Relaxed structures: In0.25Al0.75As0.3125Sb0.6875/In0.3125Al0.6875As0.375Sb0.625 on InP(001)

Each layer is strained to the substrate's lattice, and an alloy is one quasirandom cell.

A superlattice of the two layers (Al35As17In13Sb31), relaxed in r2SCAN:
96
Lattice="8.3226 0 0 0 8.3226 0 0 0 37.8188" pbc="T T T"
Al 4.144 4.128 0.548
Al 4.208 0.038 0.61
Al 0.076 4.01 0.598
In 8.309 0.113 0.691
As 6.135 0.05 2.122
Sb 6.26 4.104 2.103
Sb 2.203 0.037 2.334
Sb 2.119 4.112 2.254
Al 2.078 6.218 3.828
In 6.254 6.335 3.759
In 6.202 1.981 3.877
Al 2.125 2.096 3.949
Sb 0.09 6.277 5.527
Sb 4.083 6.271 5.485
Sb 0.077 2.034 5.587
Sb 4.092 2.046 5.658
Al 0.039 4.175 7.115
Al 4.147 4.222 7.094
Al 0.163 8.297 7.238
Al 4.035 8.252 7.217
Sb 6.233 4.286 8.648
Sb 6.246 8.204 8.652
Sb 2.117 4.171 8.754
As 2.116 8.28 8.775
Al 2.202 1.96 10.225
In 6.128 2.086 10.291
Al 2.105 6.329 10.307
Al 6.23 6.244 10.395
As 0.028 6.22 11.681
Sb 0.11 2.124 11.789
As 4.139 6.279 11.776
As 4.039 2.029 11.871
Al 4.089 4.179 13.144
Al 0.075 4.316 13.213
Al 4.185 8.291 13.283
In 8.264 8.21 13.397
Sb 6.228 4.203 14.671
As 6.093 8.268 14.822
Sb 2.099 4.222 14.891
Sb 2.181 8.281 15.011
In 6.229 2.03 16.39
Al 2.061 2.121 16.48
In 6.171 6.273 16.524
Al 2.11 6.215 16.604
Sb 4.077 2.103 18.13
Sb 0.052 2.087 18.157
Sb 0.062 6.239 18.234
Sb 4.062 6.232 18.321
Al 0.11 0.033 19.801
Al 4.034 0.08 19.792
Al 0.079 4.132 19.833
Al 4.052 4.09 19.829
Sb 6.224 0.049 21.273
As 2.081 0.131 21.274
As 2.083 4.032 21.295
Sb 6.208 4.125 21.343
In 2.141 6.255 22.736
Al 2.088 2.067 22.821
Al 6.107 6.276 22.839
Al 6.228 2.057 22.971
As 0.028 2.07 24.231
As 4.13 1.997 24.305
Sb 8.219 6.242 24.346
As 4.215 6.344 24.361
Al 4.182 0.017 25.81
In 4.189 4.164 25.841
In 8.29 0.127 25.982
In 8.282 4.024 25.968
Sb 2.212 8.28 27.537
Sb 2.112 4.215 27.641
Sb 6.095 0.052 27.663
Sb 6.191 4.113 27.773
Al 2.099 6.281 29.216
In 2.183 2.053 29.325
Al 6.234 6.273 29.269
Al 6.095 2.053 29.389
Sb 8.245 2.062 30.92
Sb 0.04 6.269 30.862
Sb 4.136 6.256 30.878
As 4.221 2.068 30.95
Al 4.11 0.11 32.409
Al 4.095 4.053 32.37
Al 0.086 0.002 32.528
Al 0.091 4.166 32.484
As 2.137 0.137 33.88
As 2.139 4.036 33.861
Sb 6.216 0.014 34.017
Sb 6.202 4.157 33.959
In 2.216 6.249 35.316
Al 2.125 2.087 35.411
Al 6.241 2.108 35.607
Al 6.094 6.225 35.562
As 0.072 2.143 36.839
As 4.132 2.071 36.947
Sb 8.304 6.164 36.944
As 4.186 6.257 37.077
